Relaxed structures from a DFT study of Sb on N's site at the I2 stacking fault on (0001) in InN (P63mc)

They can include metastable forms and reference structures, such as a clean host or a free molecule. Learned potentials proposed many of the starting structures, and made any amorphous part.

A guest at one site (In96N95Sb), relaxed in r2SCAN:
192
Lattice="10.6427 -6.1446 0 0 12.2892 0 -1.7738 -1.0241 22.9259" pbc="T T T"
In 3.892 -0.197 0.146
In 1.775 3.47 0.146
In 10.299 5.947 0.145
N 5.334 -3.079 2.167
N 8.876 -3.074 2.164
N 7.11 -0.004 2.168
N 5.317 3.071 2.165
N 8.858 3.065 2.167
N 7.083 6.141 2.167
N -0.001 6.161 2.167
N 3.551 6.161 2.168
N 1.775 9.225 2.164
N -0.063 -0.035 2.276
N 3.612 -0.035 2.276
N 1.775 3.147 2.276
In 1.774 1.026 2.784
In 8.829 -5.103 2.909
In 3.555 -2.09 2.909
In 7.1 -2.049 2.863
In 5.363 1.042 2.909
In 8.87 1.026 2.88
In -0.034 4.126 2.908
In 3.583 4.126 2.909
In 7.093 4.097 2.863
In 1.774 7.175 2.863
In 5.323 7.171 2.88
In -0.006 10.199 2.909
N 7.096 -2.046 5.03
N 1.774 1.026 4.976
N 8.871 1.028 5.041
N 7.098 4.1 5.029
N 1.774 7.171 5.03
N 5.324 7.172 5.041
N 8.856 -5.111 5.063
N 3.549 -2.062 5.063
N 5.336 1.035 5.063
N -0.013 4.108 5.063
N 3.562 4.107 5.063
N 0 10.228 5.063
In 5.331 -3.072 5.738
In 8.862 -3.065 5.746
In 0.008 0.007 5.697
In 3.541 0.007 5.697
In 7.103 -0.004 5.734
In 1.774 3.066 5.696
In 5.332 3.081 5.745
In 8.862 3.073 5.738
In 7.091 6.141 5.738
In 0.004 6.155 5.738
In 3.547 6.156 5.734
In 1.775 9.21 5.746
N 5.326 -3.07 7.897
N 8.869 -3.07 7.903
N 0.003 0.004 7.868
N 3.545 0.004 7.868
N 7.099 -0.001 7.892
N 1.774 3.071 7.868
N 5.326 3.077 7.902
N 8.866 3.076 7.898
N 0.003 6.15 7.897
N 7.095 6.143 7.898
N 3.547 6.151 7.892
N 1.774 9.219 7.903
In 8.875 -5.123 8.577
In 3.549 -2.039 8.576
In 7.098 -2.046 8.588
In 1.774 1.026 8.569
In 5.319 1.021 8.568
In 8.869 1.026 8.583
In 0.007 4.096 8.576
In 3.542 4.098 8.568
In 7.096 4.099 8.596
In 1.776 7.173 8.588
In 5.322 7.17 8.583
In -0.001 10.251 8.577
N 8.873 -5.123 10.748
N 3.548 -2.044 10.747
N 1.772 1.024 10.741
N 5.32 1.019 10.736
N 8.866 1.027 10.747
N 0.003 4.096 10.747
N 3.542 4.099 10.736
N 5.322 7.166 10.747
N -0.001 10.247 10.748
N 7.1 -2.046 10.751
N 7.095 4.097 10.762
N 1.777 7.173 10.751
In 7.095 -4.096 11.434
In 1.774 -1.022 11.447
In 5.326 -1.026 11.443
In 8.873 -1.019 11.443
In 0.001 2.048 11.447
In 7.087 2.044 11.443
In 3.55 2.05 11.426
In 1.774 5.126 11.443
In 5.313 5.117 11.443
In -0.001 8.194 11.434
In 3.553 8.195 11.443
In 8.87 5.122 11.454
N 7.086 -4.093 13.597
N 1.776 -1.025 13.624
N 5.331 -1.03 13.609
N 8.87 -1.014 13.609
N 7.083 2.04 13.609
N 0 2.051 13.624
N 3.556 2.053 13.591
N 1.773 5.132 13.609
N 5.308 5.114 13.609
N 8.865 5.118 13.63
N -0.001 8.183 13.597
N 3.557 8.188 13.609
In 5.321 -3.072 14.319
In 8.852 -3.062 14.284
In 0 0 14.316
In 3.565 0.01 14.283
In 7.095 -0.002 14.32
In 8.866 3.05 14.285
In 1.791 3.082 14.283
In 5.32 3.071 14.318
In 0 6.144 14.319
In 3.546 6.145 14.32
In 7.074 6.153 14.285
In 1.774 9.197 14.284
N 8.833 -3.05 16.439
N 3.585 0.018 16.438
N 8.864 3.028 16.44
N 1.808 3.095 16.438
N 7.056 6.162 16.44
N 1.776 9.174 16.439
N 5.322 -3.074 16.483
N -0.001 -0.001 16.507
N 7.094 -0.002 16.483
N 5.318 3.07 16.483
N -0.001 6.145 16.483
N 3.546 6.144 16.483
In 1.836 -1.061 17.051
In 0 2.12 17.051
In 8.805 5.083 17.051
In 7.097 -4.099 17.181
In 5.327 -1.029 17.178
In 8.868 -1.018 17.179
In 3.544 2.046 17.182
In 7.087 2.042 17.179
In 1.773 5.127 17.178
In 5.313 5.116 17.179
In -0.001 8.194 17.181
In 3.553 8.188 17.179
N 1.849 -1.069 19.197
N 0 2.134 19.197
N 8.793 5.076 19.196
N 5.325 -1.035 19.343
N 8.875 -1.016 19.343
N 7.084 2.048 19.343
N 1.767 5.128 19.343
N 5.316 5.109 19.343
N 3.558 8.193 19.343
N 7.115 -4.109 19.355
N 3.526 2.035 19.355
N 0 8.215 19.355
In -0.001 -0.001 19.498
In 5.336 -3.082 20.044
In 8.889 -3.07 20.041
In 3.54 -0.021 20.042
In 7.095 -0.001 20.024
In 1.752 3.075 20.042
In 5.305 3.062 20.045
In 8.855 3.087 20.041
In 3.547 6.143 20.024
In 7.102 6.124 20.041
In 0 6.161 20.044
In 1.787 9.232 20.041
Sb 0 0.001 22.133
N 5.36 -3.094 22.218
N 8.82 -2.953 22.214
N 3.676 -0.017 22.214
N 7.095 0 22.184
N 8.79 2.97 22.213
N 5.283 3.051 22.218
N 1.823 3.193 22.214
N 3.547 6.146 22.184
N 6.967 6.128 22.213
N 0 6.189 22.217
N 1.852 9.116 22.214
In 7.135 -4.119 22.914
In 5.409 -1.061 22.921
In 8.858 -0.93 22.92
In 3.508 2.026 22.915
In 7.019 1.992 22.92
In 5.234 5.084 22.92
In 1.785 5.216 22.921
In 3.624 8.137 22.92
In 0 8.24 22.914
